Relaxed structures from a DFT study of interstitial Si inside the layer in free-standing monolayer 2H-MoSe2

They can include metastable forms and reference structures, such as a clean host or a free molecule. Learned potentials proposed many of the starting structures, and made any amorphous part.

A slab (Mo36Se72Si), relaxed in HSE06:
109
Lattice="19.6876 0 0 -9.8438 17.05 0 0 0 19" pbc="T T F"
Se 8.293 16.153 6.743
Si 8.362 16.192 8.85
Se 16.422 1.821 8.933
Se 0.014 1.878 8.904
Se 3.283 1.895 8.91
Se 6.563 1.895 8.898
Se 9.847 1.891 8.892
Se 13.137 1.879 8.9
Se -1.636 4.714 8.897
Se 1.643 4.727 8.904
Se 4.923 4.735 8.898
Se 8.205 4.737 8.892
Se 11.488 4.729 8.889
Se 14.775 4.714 8.888
Se -3.28 7.571 8.887
Se 0.002 7.572 8.893
Se 3.283 7.579 8.898
Se 6.562 7.582 8.892
Se 9.84 7.584 8.889
Se 13.123 7.576 8.885
Se -4.927 10.424 8.887
Se -1.639 10.42 8.892
Se 1.643 10.421 8.9
Se 4.922 10.43 8.903
Se 8.197 10.437 8.901
Se 11.47 10.437 8.888
Se -6.579 13.276 8.897
Se -3.285 13.265 8.892
Se 0.003 13.261 8.899
Se 3.298 13.27 8.925
Se 6.549 13.298 8.894
Se 9.788 13.309 8.933
Se -8.211 16.123 8.904
Se -4.928 16.109 8.903
Se -1.639 16.103 8.897
Se 1.65 16.097 8.902
Se 4.948 16.072 8.894
Mo 6.566 0.001 10.548
Mo 9.848 0.001 10.546
Mo 8.208 2.842 10.544
Mo 11.488 2.835 10.542
Mo 0 5.68 10.546
Mo 3.285 5.685 10.548
Mo 6.566 5.687 10.544
Mo 9.847 5.685 10.538
Mo 13.131 5.677 10.535
Mo 16.407 5.673 10.537
Mo -1.641 8.521 10.539
Mo 1.639 8.524 10.546
Mo 4.925 8.528 10.547
Mo 8.199 8.531 10.543
Mo 11.482 8.533 10.535
Mo 14.764 8.524 10.533
Mo -3.285 11.367 10.539
Mo -0.001 11.366 10.547
Mo 13.116 11.372 10.537
Mo -4.924 14.21 10.545
Mo -1.642 14.206 10.546
Mo 0.025 0.015 10.596
Mo 3.283 0.005 10.565
Mo -1.617 2.822 10.554
Mo 1.646 2.84 10.565
Mo 4.928 2.845 10.553
Mo 14.773 2.828 10.552
Mo 3.281 11.361 10.557
Mo 6.555 11.391 10.556
Mo 9.836 11.379 10.552
Mo -8.209 14.237 10.554
Mo 1.636 14.21 10.557
Mo 4.952 14.225 10.584
Mo 8.097 14.24 10.592
Mo 6.537 16.941 10.592
Mo 3.299 17.03 10.556
Se 0.002 1.925 12.235
Se 3.292 1.9 12.212
Se 6.571 1.896 12.198
Se 9.848 1.896 12.195
Se 13.13 1.891 12.195
Se 16.413 1.864 12.197
Se -1.644 4.73 12.191
Se 1.644 4.745 12.201
Se 4.928 4.742 12.198
Se 8.21 4.739 12.191
Se 11.49 4.736 12.186
Se 14.77 4.73 12.19
Se -3.285 7.573 12.184
Se -0.005 7.576 12.194
Se 3.282 7.58 12.196
Se 6.566 7.58 12.195
Se 9.847 7.581 12.186
Se 13.124 7.577 12.181
Se -4.928 10.418 12.184
Se -1.647 10.415 12.19
Se 1.634 10.414 12.201
Se 4.921 10.414 12.203
Se 8.203 10.424 12.195
Se 11.482 10.425 12.191
Se -6.57 13.261 12.191
Se -3.285 13.258 12.193
Se -0.007 13.258 12.201
Se 3.274 13.257 12.208
Se 9.822 13.282 12.198
Se -8.176 16.089 12.234
Se -4.912 16.1 12.201
Se -1.638 16.102 12.195
Se 1.636 16.104 12.203
Se 8.207 16.104 12.24
Se 6.559 13.246 12.257
Se 4.908 16.108 12.256

A slab (Mo36Se72Si, charge +1, net moment 1 μB), relaxed in HSE06:
109
Lattice="19.6876 0 0 -9.8438 17.05 0 0 0 19" pbc="T T F"
Se -1.637 4.925 7.747
Se -8.036 16.007 7.747
Se 4.761 16.007 7.748
Se 6.575 1.895 7.845
Se 9.839 1.895 7.846
Se 8.207 4.736 7.847
Se -3.292 7.635 7.845
Se 0.018 7.635 7.845
Se 3.291 7.584 7.846
Se 6.567 7.576 7.847
Se 9.847 7.576 7.847
Se 13.123 7.583 7.846
Se -4.909 10.423 7.839
Se -1.637 10.434 7.841
Se 1.636 10.423 7.84
Se 4.923 10.41 7.846
Se 11.491 10.41 7.845
Se -6.516 13.219 7.845
Se 3.242 13.218 7.845
Se -3.264 13.252 7.84
Se -0.01 13.252 7.841
Se -4.861 16.085 7.845
Se -1.637 16.092 7.839
Se 1.587 16.085 7.845
Se 0.051 1.921 7.885
Se 3.311 1.878 7.854
Se 13.103 1.878 7.855
Se 16.362 1.92 7.885
Se 4.93 4.737 7.852
Se 11.484 4.737 7.852
Se 1.644 4.765 7.855
Se 14.77 4.765 7.855
Se 8.207 10.414 7.852
Se 6.54 13.245 7.855
Se 9.874 13.245 7.855
Se 8.207 16.047 7.885
Si 18.05 0.946 9.5
Mo 4.94 2.836 9.5
Mo 8.207 2.842 9.5
Mo 11.474 2.836 9.5
Mo 1.696 2.871 9.5
Mo 14.717 2.87 9.5
Mo -1.638 3.223 9.5
Mo 3.288 5.697 9.5
Mo 6.572 5.685 9.5
Mo 9.842 5.685 9.5
Mo 13.126 5.697 9.5
Mo -3.263 5.758 9.5
Mo -0.011 5.758 9.5
Mo 4.927 8.523 9.5
Mo 8.207 8.518 9.5
Mo 11.487 8.523 9.5
Mo -4.932 8.55 9.5
Mo -1.637 8.558 9.5
Mo 1.658 8.55 9.5
Mo -6.543 11.341 9.5
Mo 3.269 11.341 9.5
Mo -3.271 11.369 9.5
Mo -0.003 11.369 9.5
Mo 6.555 11.356 9.5
Mo 9.859 11.356 9.5
Mo 8.207 14.147 9.5
Mo -8.127 14.182 9.5
Mo -4.888 14.19 9.5
Mo -1.637 14.2 9.5
Mo 1.614 14.19 9.5
Mo 4.853 14.182 9.5
Mo -9.51 16.858 9.5
Mo 6.235 16.858 9.5
Mo -6.501 16.998 9.5
Mo -3.248 17.048 9.5
Mo -0.026 17.048 9.5
Mo 3.227 16.998 9.5
Se 0.051 1.921 11.114
Se 3.311 1.878 11.145
Se 13.103 1.878 11.146
Se 16.362 1.92 11.115
Se 4.93 4.737 11.148
Se 11.484 4.737 11.148
Se 1.644 4.765 11.145
Se 14.77 4.765 11.145
Se 8.207 10.414 11.148
Se 6.54 13.245 11.145
Se 9.874 13.245 11.145
Se 8.207 16.047 11.115
Se 6.575 1.895 11.154
Se 9.839 1.895 11.154
Se 8.207 4.736 11.153
Se -3.292 7.635 11.155
Se 0.018 7.635 11.155
Se 3.291 7.583 11.154
Se 6.567 7.576 11.153
Se 9.847 7.576 11.153
Se 13.123 7.583 11.154
Se -4.909 10.424 11.16
Se -1.637 10.434 11.159
Se 1.636 10.423 11.161
Se 4.923 10.41 11.154
Se 11.491 10.41 11.154
Se -6.516 13.219 11.155
Se 3.241 13.218 11.155
Se -3.264 13.252 11.159
Se -0.01 13.252 11.16
Se -4.861 16.085 11.155
Se -1.637 16.092 11.16
Se 1.586 16.085 11.155
Se -1.637 4.925 11.253
Se -8.035 16.007 11.252
Se 4.761 16.007 11.253

A slab (Mo36Se72Si), relaxed in HSE06:
109
Lattice="19.6876 0 0 -9.8438 17.05 0 0 0 19" pbc="T T F"
Se -1.638 4.929 7.749
Se 6.577 1.898 7.848
Se 9.835 1.898 7.847
Se 8.206 4.743 7.849
Se -3.291 7.638 7.846
Se 0.016 7.638 7.846
Se 3.291 7.591 7.847
Se 6.568 7.58 7.849
Se 9.844 7.58 7.849
Se 13.122 7.591 7.847
Se -4.912 10.427 7.842
Se -1.638 10.44 7.842
Se 1.636 10.427 7.842
Se 4.92 10.413 7.848
Se 11.492 10.413 7.848
Se -6.517 13.225 7.848
Se 3.241 13.225 7.847
Se -3.264 13.256 7.843
Se -0.012 13.256 7.843
Se -8.036 16.011 7.751
Se 4.76 16.01 7.751
Se -4.864 16.088 7.847
Se -1.638 16.098 7.842
Se 1.588 16.088 7.847
Se 0.049 1.925 7.886
Se 3.311 1.885 7.857
Se 13.1 1.885 7.856
Se 16.362 1.923 7.885
Se 4.927 4.741 7.854
Se 11.484 4.741 7.854
Se 1.647 4.769 7.856
Se 14.765 4.769 7.856
Se 8.206 10.42 7.855
Se 6.541 13.247 7.858
Se 9.871 13.247 7.858
Se 8.206 16.051 7.887
Mo 6.591 0.001 9.501
Mo 9.82 0.001 9.501
Si 18.049 0.95 9.499
Mo 4.942 2.839 9.5
Mo 8.206 2.849 9.501
Mo 11.47 2.838 9.5
Mo 1.693 2.874 9.5
Mo 14.719 2.873 9.499
Mo -1.639 3.225 9.499
Mo 3.287 5.705 9.5
Mo 6.569 5.688 9.501
Mo 9.843 5.689 9.501
Mo 13.125 5.705 9.5
Mo -3.267 5.76 9.499
Mo -0.008 5.76 9.499
Mo 4.928 8.526 9.501
Mo 8.206 8.525 9.501
Mo 11.484 8.526 9.501
Mo -4.93 8.552 9.5
Mo -1.638 8.566 9.5
Mo 1.655 8.552 9.5
Mo -6.545 11.348 9.501
Mo 3.269 11.348 9.501
Mo -3.273 11.373 9.501
Mo -0.003 11.373 9.501
Mo 6.551 11.358 9.501
Mo 9.861 11.358 9.502
Mo -8.131 14.185 9.501
Mo -4.887 14.193 9.501
Mo -1.638 14.206 9.501
Mo 1.611 14.193 9.501
Mo 4.855 14.184 9.501
Mo 8.206 14.154 9.502
Mo -9.512 16.864 9.5
Mo 6.236 16.863 9.5
Mo -6.502 17.007 9.501
Mo 3.226 17.007 9.5
Se 0.048 1.926 11.113
Se 3.311 1.886 11.144
Se 13.101 1.886 11.143
Se 16.363 1.924 11.113
Se 4.927 4.741 11.146
Se 11.485 4.741 11.146
Se 1.646 4.769 11.143
Se 14.766 4.769 11.143
Se 8.206 10.42 11.147
Se 6.541 13.247 11.145
Se 9.871 13.247 11.145
Se 8.206 16.052 11.115
Se 6.576 1.899 11.154
Se 9.835 1.899 11.154
Se 8.206 4.743 11.152
Se -1.638 4.929 11.249
Se -3.291 7.637 11.153
Se 0.015 7.637 11.153
Se 3.29 7.59 11.154
Se 6.568 7.579 11.152
Se 9.844 7.579 11.152
Se 13.122 7.59 11.154
Se -4.912 10.427 11.159
Se -1.638 10.439 11.159
Se 1.636 10.427 11.159
Se 4.919 10.412 11.154
Se 11.493 10.412 11.154
Se -6.517 13.225 11.155
Se 3.241 13.225 11.155
Se -3.264 13.256 11.159
Se -0.012 13.256 11.159
Se -4.864 16.089 11.155
Se -1.638 16.098 11.159
Se 1.588 16.089 11.154
Se -8.037 16.012 11.251
Se 4.76 16.011 11.25

A slab (Mo36Se72Si), relaxed in HSE06:
109
Lattice="19.6876 0 0 -9.8438 17.05 0 0 0 19" pbc="T T F"
Se 3.351 1.926 7.842
Se 6.609 1.907 7.848
Se 9.866 1.899 7.848
Se 0.003 2.122 7.829
Se 8.23 4.744 7.847
Se -1.636 4.977 7.763
Se -3.294 7.644 7.845
Se 3.296 7.596 7.844
Se 6.579 7.578 7.848
Se 9.858 7.574 7.848
Se 13.135 7.575 7.848
Se 0.02 7.661 7.838
Se -4.914 10.428 7.839
Se -1.647 10.444 7.841
Se 1.625 10.424 7.839
Se 4.904 10.394 7.842
Se -6.523 13.225 7.841
Se 3.213 13.2 7.838
Se 6.496 13.203 7.846
Se -3.274 13.263 7.846
Se -0.023 13.254 7.84
Se -8.055 15.999 7.77
Se 4.72 15.979 7.762
Se -4.847 16.103 7.834
Se -1.629 16.1 7.84
Se 1.584 16.083 7.846
Se 16.507 1.828 7.92
Se 13.149 1.883 7.855
Se 11.507 4.734 7.853
Se 14.79 4.728 7.856
Se 1.667 4.802 7.852
Se 4.954 4.757 7.851
Se 8.2 10.404 7.855
Se 11.498 10.403 7.851
Se 9.842 13.225 7.854
Se 8.056 15.986 7.868
Mo 3.422 0.017 9.5
Mo 6.609 0.006 9.5
Mo 9.827 0 9.5
Si 0.889 0.093 9.5
Mo 18.331 0.779 9.5
Mo 11.51 2.834 9.5
Mo 14.787 2.831 9.5
Mo 1.745 2.917 9.5
Mo 4.975 2.859 9.5
Mo 8.238 2.854 9.5
Mo -1.59 3.265 9.5
Mo 3.308 5.718 9.5
Mo 6.591 5.692 9.5
Mo 9.865 5.684 9.5
Mo 13.151 5.681 9.5
Mo -3.279 5.763 9.5
Mo 0.006 5.799 9.5
Mo 4.929 8.519 9.5
Mo 8.216 8.514 9.5
Mo 11.497 8.512 9.5
Mo -4.927 8.554 9.5
Mo -1.637 8.57 9.5
Mo 1.655 8.556 9.5
Mo 3.254 11.332 9.5
Mo 6.524 11.329 9.5
Mo 9.855 11.343 9.5
Mo -6.535 11.35 9.5
Mo -3.281 11.374 9.5
Mo -0.012 11.372 9.5
Mo 4.812 14.146 9.5
Mo 8.162 14.067 9.5
Mo 11.526 14.104 9.5
Mo -4.896 14.213 9.5
Mo -1.641 14.21 9.5
Mo 1.6 14.182 9.5
Mo 6.228 16.778 9.5
Mo 3.217 17.014 9.5
Se 16.507 1.828 11.08
Se 13.149 1.883 11.145
Se 11.507 4.734 11.147
Se 14.79 4.728 11.144
Se 1.667 4.802 11.148
Se 4.954 4.757 11.149
Se 8.2 10.404 11.145
Se 11.498 10.403 11.149
Se 9.842 13.225 11.146
Se 8.056 15.986 11.132
Se 3.351 1.927 11.158
Se 6.609 1.907 11.152
Se 9.866 1.899 11.152
Se 0.003 2.122 11.171
Se 8.23 4.744 11.153
Se -1.636 4.977 11.237
Se -3.294 7.644 11.155
Se 3.296 7.596 11.156
Se 6.579 7.578 11.152
Se 9.858 7.574 11.152
Se 13.135 7.575 11.152
Se 0.02 7.661 11.162
Se -4.914 10.428 11.161
Se -1.647 10.444 11.159
Se 1.625 10.424 11.161
Se 4.904 10.394 11.158
Se -6.523 13.225 11.159
Se 3.213 13.2 11.162
Se 6.496 13.203 11.154
Se -3.274 13.263 11.154
Se -0.023 13.254 11.16
Se -8.055 15.999 11.23
Se 4.719 15.979 11.238
Se -4.847 16.103 11.166
Se -1.629 16.1 11.16
Se 1.584 16.083 11.154

A slab (Mo36Se72Si, charge -1, net moment 1 μB), relaxed in HSE06:
109
Lattice="19.6876 0 0 -9.8438 17.05 0 0 0 19" pbc="T T F"
Se -1.679 4.957 7.745
Se 3.38 1.84 7.807
Se 6.601 1.888 7.845
Se 9.847 1.896 7.843
Se 8.2 4.739 7.847
Se 3.275 7.576 7.846
Se 9.834 7.581 7.848
Se 13.113 7.599 7.847
Se -3.304 7.665 7.846
Se 0.002 7.656 7.833
Se -4.916 10.441 7.84
Se 1.638 10.428 7.843
Se 4.916 10.409 7.846
Se 11.487 10.419 7.846
Se -1.637 10.453 7.839
Se -6.514 13.232 7.845
Se 3.251 13.229 7.845
Se -3.253 13.259 7.838
Se 0 13.26 7.839
Se -8.03 16.019 7.754
Se 4.778 16.019 7.751
Se -4.843 16.076 7.845
Se -1.619 16.094 7.838
Se 1.605 16.091 7.846
Se 13.106 1.89 7.857
Se 16.356 1.922 7.878
Se 0.057 1.963 7.902
Se 1.6 4.737 7.893
Se 4.911 4.726 7.86
Se 11.477 4.743 7.853
Se 14.75 4.778 7.856
Se 6.556 7.573 7.851
Se 8.201 10.421 7.854
Se 6.547 13.253 7.857
Se 9.873 13.255 7.857
Se 8.222 16.068 7.891
Mo 9.835 0 9.498
Si 18.07 0.993 9.502
Mo 1.831 2.781 9.5
Mo 4.963 2.808 9.499
Mo 8.222 2.845 9.498
Mo 11.472 2.839 9.499
Mo 14.72 2.878 9.5
Mo -1.715 3.269 9.501
Mo 3.271 5.698 9.499
Mo 6.56 5.678 9.499
Mo 9.835 5.689 9.498
Mo 13.111 5.711 9.499
Mo -3.301 5.791 9.499
Mo -0.087 5.805 9.5
Mo 4.915 8.522 9.499
Mo 8.197 8.525 9.498
Mo 11.474 8.532 9.498
Mo -4.942 8.571 9.498
Mo -1.64 8.588 9.499
Mo 1.645 8.551 9.499
Mo -6.548 11.358 9.498
Mo -3.271 11.383 9.498
Mo 0.001 11.381 9.498
Mo 3.272 11.353 9.498
Mo 6.548 11.359 9.499
Mo 9.856 11.363 9.499
Mo -8.126 14.189 9.499
Mo -4.874 14.187 9.498
Mo -1.625 14.206 9.498
Mo 1.622 14.196 9.498
Mo 4.864 14.191 9.499
Mo 8.212 14.163 9.499
Mo -9.505 16.877 9.5
Mo 6.257 16.872 9.5
Mo -6.473 16.996 9.499
Mo -3.23 17.041 9.498
Mo 3.24 17.011 9.499
Se 13.105 1.89 11.142
Se 16.355 1.923 11.123
Se 0.058 1.963 11.099
Se 1.6 4.738 11.107
Se 4.911 4.726 11.138
Se 8.2 4.739 11.149
Se 11.476 4.743 11.144
Se 14.75 4.779 11.143
Se 6.556 7.573 11.146
Se 9.834 7.581 11.148
Se 13.112 7.599 11.15
Se 8.201 10.421 11.143
Se 6.547 13.252 11.141
Se 9.873 13.254 11.141
Se 8.222 16.067 11.109
Se 3.381 1.84 11.192
Se 6.602 1.888 11.152
Se 9.847 1.895 11.154
Se 3.275 7.576 11.151
Se -3.304 7.666 11.152
Se 0.002 7.657 11.165
Se -4.916 10.441 11.156
Se 1.638 10.429 11.153
Se 4.916 10.409 11.151
Se 11.487 10.419 11.15
Se -1.637 10.454 11.158
Se -6.513 13.232 11.152
Se 3.251 13.229 11.152
Se -3.252 13.259 11.158
Se 0 13.26 11.157
Se -8.029 16.018 11.245
Se 4.777 16.019 11.248
Se -4.843 16.075 11.152
Se -1.619 16.094 11.158
Se 1.604 16.09 11.152
Se -1.679 4.958 11.255

A slab (Mo36Se72Si, charge -1, net moment 1 μB), relaxed in HSE06:
109
Lattice="19.6876 0 0 -9.8438 17.05 0 0 0 19" pbc="T T F"
Se -7.992 16.031 7.745
Se 6.588 1.9 7.849
Se 9.843 1.898 7.849
Se -1.641 4.907 7.754
Se -3.292 7.625 7.85
Se 0.009 7.621 7.85
Se 3.281 7.58 7.847
Se -4.912 10.422 7.847
Se -1.64 10.425 7.844
Se 1.623 10.411 7.843
Se 4.897 10.394 7.849
Se 11.487 10.432 7.849
Se -6.495 13.225 7.834
Se -3.253 13.246 7.842
Se -0.017 13.243 7.843
Se 3.217 13.212 7.848
Se 6.464 13.207 7.81
Se 4.76 16 7.757
Se -4.834 16.084 7.847
Se -1.624 16.092 7.843
Se 1.591 16.081 7.848
Se 0.05 1.929 7.878
Se 3.327 1.892 7.856
Se 13.105 1.879 7.86
Se 16.366 1.902 7.894
Se 4.932 4.745 7.855
Se 8.212 4.748 7.851
Se 11.488 4.743 7.857
Se 1.647 4.76 7.859
Se 14.767 4.76 7.861
Se 6.568 7.585 7.85
Se 9.844 7.592 7.854
Se 13.12 7.593 7.85
Se 8.2 10.44 7.863
Se 9.865 13.302 7.895
Se 8.233 16.026 7.901
Mo 6.613 -0.001 9.5
Si 18.075 0.907 9.501
Mo 4.954 2.845 9.499
Mo 11.475 2.838 9.502
Mo 1.696 2.867 9.5
Mo 8.215 2.853 9.5
Mo 14.722 2.863 9.503
Mo -1.64 3.199 9.502
Mo -3.267 5.747 9.503
Mo -0.012 5.744 9.502
Mo 3.286 5.701 9.501
Mo 6.573 5.694 9.501
Mo 9.847 5.695 9.501
Mo 13.127 5.705 9.503
Mo -4.929 8.545 9.503
Mo 1.646 8.538 9.503
Mo 4.916 8.513 9.502
Mo 8.201 8.536 9.502
Mo 11.485 8.539 9.502
Mo -1.641 8.552 9.503
Mo 3.248 11.333 9.503
Mo -6.541 11.355 9.501
Mo -3.268 11.364 9.502
Mo -0.009 11.359 9.503
Mo 6.513 11.353 9.502
Mo 9.862 11.375 9.501
Mo 8.054 14.081 9.501
Mo -8.054 14.228 9.5
Mo -4.868 14.181 9.5
Mo -1.632 14.197 9.501
Mo 1.598 14.183 9.502
Mo 4.829 14.163 9.502
Mo 6.243 16.847 9.502
Mo -9.436 16.904 9.5
Mo -6.459 17.02 9.499
Mo -0.015 17.048 9.501
Mo 3.225 16.999 9.502
Se 0.052 1.928 11.124
Se 3.328 1.892 11.143
Se 13.104 1.879 11.145
Se 16.367 1.901 11.11
Se 4.933 4.744 11.145
Se 11.487 4.743 11.147
Se 1.648 4.759 11.143
Se 14.766 4.76 11.145
Se 9.843 7.592 11.149
Se 8.201 10.44 11.14
Se 9.866 13.303 11.108
Se 8.233 16.026 11.101
Se 6.587 1.9 11.151
Se 9.842 1.898 11.153
Se 8.212 4.748 11.151
Se -3.293 7.625 11.156
Se 0.009 7.62 11.156
Se 3.282 7.579 11.157
Se 6.568 7.584 11.152
Se 13.12 7.594 11.155
Se -4.912 10.423 11.157
Se -1.641 10.426 11.162
Se 1.623 10.411 11.163
Se 4.897 10.394 11.156
Se 11.487 10.432 11.154
Se -6.495 13.226 11.167
Se -3.254 13.247 11.161
Se -0.017 13.243 11.162
Se 3.217 13.212 11.157
Se 6.465 13.208 11.194
Se 4.761 16 11.247
Se -4.835 16.084 11.153
Se -1.625 16.093 11.159
Se 1.59 16.081 11.156
Se -1.64 4.907 11.251
Se -7.991 16.032 11.255

A slab (Mo36Se72Si, charge -2), relaxed in HSE06:
109
Lattice="19.6876 0 0 -9.8438 17.05 0 0 0 19" pbc="T T F"
Se 3.413 1.818 7.75
Se -1.704 4.963 7.741
Se 6.612 1.871 7.844
Se 9.852 1.887 7.842
Se 3.263 7.56 7.845
Se 13.105 7.598 7.849
Se -3.312 7.672 7.848
Se -0.007 7.668 7.82
Se -4.92 10.445 7.842
Se 1.639 10.424 7.847
Se 4.914 10.402 7.848
Se 11.482 10.419 7.85
Se -1.639 10.456 7.84
Se -6.514 13.236 7.844
Se 3.257 13.227 7.846
Se -3.251 13.26 7.838
Se 0.005 13.257 7.84
Se -8.031 16.025 7.752
Se 4.789 16.018 7.752
Se -1.61 16.086 7.836
Se 1.613 16.087 7.847
Se 13.111 1.887 7.859
Se 16.357 1.915 7.871
Se 0.088 1.994 7.939
Se 1.549 4.721 7.922
Se 4.89 4.698 7.871
Se 8.188 4.728 7.851
Se 11.469 4.736 7.856
Se 14.738 4.776 7.855
Se 6.542 7.557 7.856
Se 9.825 7.575 7.852
Se 8.196 10.416 7.856
Se 6.552 13.252 7.859
Se 9.876 13.258 7.86
Se -4.842 16.077 7.852
Se 8.23 16.076 7.892
Si 18.083 1.011 9.505
Mo 4.958 2.747 9.5
Mo 1.952 2.752 9.5
Mo 8.229 2.831 9.499
Mo 11.472 2.83 9.499
Mo 14.726 2.874 9.5
Mo -1.754 3.284 9.5
Mo 3.238 5.689 9.5
Mo 6.547 5.661 9.5
Mo 9.826 5.681 9.5
Mo 13.101 5.709 9.5
Mo -3.323 5.795 9.499
Mo -0.142 5.838 9.5
Mo 1.637 8.545 9.499
Mo 4.905 8.514 9.5
Mo 8.186 8.518 9.5
Mo 11.468 8.53 9.5
Mo -4.951 8.576 9.499
Mo -1.638 8.593 9.499
Mo -6.552 11.361 9.499
Mo -3.273 11.387 9.499
Mo 0.001 11.382 9.499
Mo 3.274 11.351 9.499
Mo 6.547 11.355 9.5
Mo 9.851 11.363 9.5
Mo -8.119 14.192 9.5
Mo -4.871 14.185 9.499
Mo -1.619 14.203 9.498
Mo 1.629 14.192 9.499
Mo 4.868 14.19 9.5
Mo 8.216 14.168 9.501
Mo -9.501 16.883 9.501
Mo 6.267 16.874 9.501
Mo -6.468 17.021 9.5
Mo -3.213 17.03 9.499
Mo -0.002 17.043 9.499
Mo 3.248 17.006 9.499
Se 13.11 1.887 11.14
Se 16.356 1.915 11.132
Se 0.089 1.994 11.065
Se 1.549 4.722 11.077
Se 4.89 4.697 11.129
Se 8.188 4.728 11.149
Se 11.469 4.736 11.143
Se 14.738 4.776 11.144
Se 6.541 7.557 11.144
Se 9.825 7.575 11.147
Se 13.106 7.598 11.149
Se 8.196 10.416 11.144
Se 11.482 10.419 11.15
Se 6.551 13.251 11.141
Se 9.876 13.258 11.14
Se -4.841 16.077 11.147
Se 8.23 16.075 11.11
Se 6.612 1.87 11.155
Se 9.852 1.886 11.156
Se 3.263 7.56 11.154
Se -3.312 7.673 11.15
Se -0.007 7.668 11.178
Se -4.92 10.445 11.155
Se 1.638 10.424 11.151
Se 4.913 10.403 11.151
Se -1.639 10.457 11.157
Se -6.513 13.236 11.154
Se 3.256 13.226 11.152
Se -3.251 13.26 11.159
Se 0.005 13.257 11.157
Se -8.029 16.024 11.248
Se 4.787 16.017 11.248
Se -1.61 16.085 11.162
Se 1.612 16.086 11.151
Se 3.414 1.817 11.25
Se -1.705 4.965 11.259

A slab (Mo36Se72Si, charge -2), relaxed in HSE06:
109
Lattice="19.6876 0 0 -9.8438 17.05 0 0 0 19" pbc="T T F"
Se 9.851 1.892 7.849
Se -0.026 2.187 7.805
Se 1.65 4.87 7.793
Se -1.659 5.008 7.772
Se 3.289 7.611 7.847
Se 6.563 7.568 7.849
Se -3.298 7.674 7.838
Se 0.013 7.678 7.843
Se -4.914 10.435 7.839
Se 1.632 10.439 7.837
Se 4.909 10.403 7.841
Se -1.637 10.457 7.839
Se -6.518 13.229 7.845
Se 3.23 13.212 7.84
Se 6.513 13.209 7.846
Se -3.256 13.252 7.843
Se -0.008 13.259 7.838
Se -8.085 15.986 7.78
Se 4.758 15.989 7.767
Se -4.814 16.051 7.781
Se -1.621 16.094 7.844
Se 1.602 16.086 7.847
Se 16.505 1.82 7.932
Se 3.267 1.875 7.894
Se 6.563 1.886 7.856
Se 13.149 1.88 7.858
Se 4.914 4.736 7.855
Se 8.203 4.728 7.855
Se 11.497 4.726 7.856
Se 14.796 4.735 7.865
Se 9.847 7.564 7.851
Se 13.13 7.573 7.852
Se 8.196 10.397 7.857
Se 11.499 10.399 7.853
Se 9.854 13.214 7.852
Se 8.123 15.994 7.883
Si 1.086 0.359 9.5
Mo 18.414 0.799 9.5
Mo 4.932 2.844 9.5
Mo 8.212 2.832 9.5
Mo 11.497 2.828 9.5
Mo 14.788 2.825 9.5
Mo 1.641 3.078 9.5
Mo -1.626 3.278 9.5
Mo 3.274 5.733 9.5
Mo 6.559 5.681 9.5
Mo 9.85 5.673 9.5
Mo 13.143 5.678 9.5
Mo -3.28 5.815 9.5
Mo 0.01 5.816 9.5
Mo 4.926 8.53 9.5
Mo 8.204 8.504 9.5
Mo 11.489 8.506 9.5
Mo -4.931 8.564 9.5
Mo -1.643 8.594 9.5
Mo 1.652 8.579 9.5
Mo 3.262 11.343 9.5
Mo 6.527 11.333 9.5
Mo 9.852 11.332 9.5
Mo -6.531 11.352 9.5
Mo -3.271 11.373 9.5
Mo 0 11.384 9.5
Mo 8.182 14.061 9.5
Mo 11.522 14.095 9.5
Mo -4.868 14.2 9.5
Mo -1.625 14.201 9.5
Mo 1.613 14.186 9.5
Mo 4.832 14.155 9.5
Mo 6.281 16.785 9.5
Mo -6.348 16.905 9.5
Mo -3.246 17.021 9.5
Mo -0.005 17.047 9.5
Mo 3.238 17.008 9.5
Se 16.505 1.82 11.068
Se 3.267 1.875 11.105
Se 6.563 1.886 11.143
Se 13.149 1.88 11.142
Se 4.914 4.736 11.144
Se 8.203 4.728 11.145
Se 11.497 4.726 11.144
Se 14.796 4.735 11.135
Se 9.847 7.564 11.149
Se 13.13 7.573 11.148
Se 8.196 10.397 11.143
Se 11.499 10.399 11.146
Se 9.854 13.214 11.148
Se 8.123 15.994 11.117
Se 9.851 1.892 11.15
Se -0.026 2.187 11.195
Se 1.65 4.87 11.207
Se -1.659 5.008 11.229
Se 3.289 7.611 11.152
Se 6.563 7.568 11.15
Se -3.298 7.674 11.162
Se 0.013 7.678 11.157
Se -4.914 10.435 11.16
Se 1.632 10.439 11.163
Se 4.909 10.403 11.158
Se -1.637 10.457 11.161
Se -6.518 13.229 11.154
Se 3.23 13.212 11.16
Se 6.513 13.209 11.153
Se -3.256 13.253 11.157
Se -0.008 13.259 11.162
Se -8.085 15.986 11.219
Se 4.758 15.988 11.233
Se -4.814 16.051 11.219
Se -1.621 16.094 11.156
Se 1.602 16.085 11.152
